Relaxed crystal structures

K2NiO2 (I4/mmm), relaxed in PBE:
{"group": "I4/mmm", "cell": {"a": 4.018, "c": 12.804}, "sites": [["K", "4e", 0, 0, 0.3473], ["Ni", "2a", 0, 0, 0], ["O", "4e", 0, 0, 0.1328]]}

LuNiO3 (Pnma), relaxed in PBE:
{"group": "Pnma", "cell": {"a": 5.555, "b": 7.366, "c": 5.134}, "sites": [["Lu", "4c", 0.0812, 0.25, 0.4763], ["Ni", "4a", 0, 0, 0], ["O", "4c", 0.463, 0.25, 0.6142], ["O", "8d", 0.1921, 0.5558, 0.6904]]}

NiPtO3 (R-3), relaxed in PBE:
{"group": "R-3", "cell": {"a": 5.202, "c": 13.8}, "sites": [["Ni", "6c", 0, 0, 0.3591], ["Pt", "6c", 0, 0, 0.1565], ["O", "18f", 0.307, 0.0043, 0.2499]]}

NiBO3 (R-3), relaxed in PBE:
{"group": "R-3", "cell": {"a": 4.544, "c": 14.249}, "sites": [["Ni", "3a", 0, 0, 0], ["Ni", "3b", 0, 0, 0.5], ["B", "6c", 0, 0, 0.2448], ["O", "18f", 0.2996, -0.0089, 0.247]]}

NiRh2O4 (Fd-3m), relaxed in PBE:
{"group": "Fd-3m", "origin": 2, "cell": {"a": 8.547}, "sites": [["Ni", "8a", 0.125, 0.125, 0.125], ["Rh", "16d", 0.5, 0.5, 0.5], ["O", "32e", 0.2592, 0.2592, 0.2592]]}

ZnNi2O4 (I41/amd), relaxed in PBE:
{"group": "I4_1/amd", "origin": 2, "cell": {"a": 5.902, "c": 8.133}, "sites": [["Zn", "4a", 0, 0.75, 0.125], ["Ni", "8d", 0, 0, 0.5], ["O", "16h", 0, 0.0276, 0.2629]]}
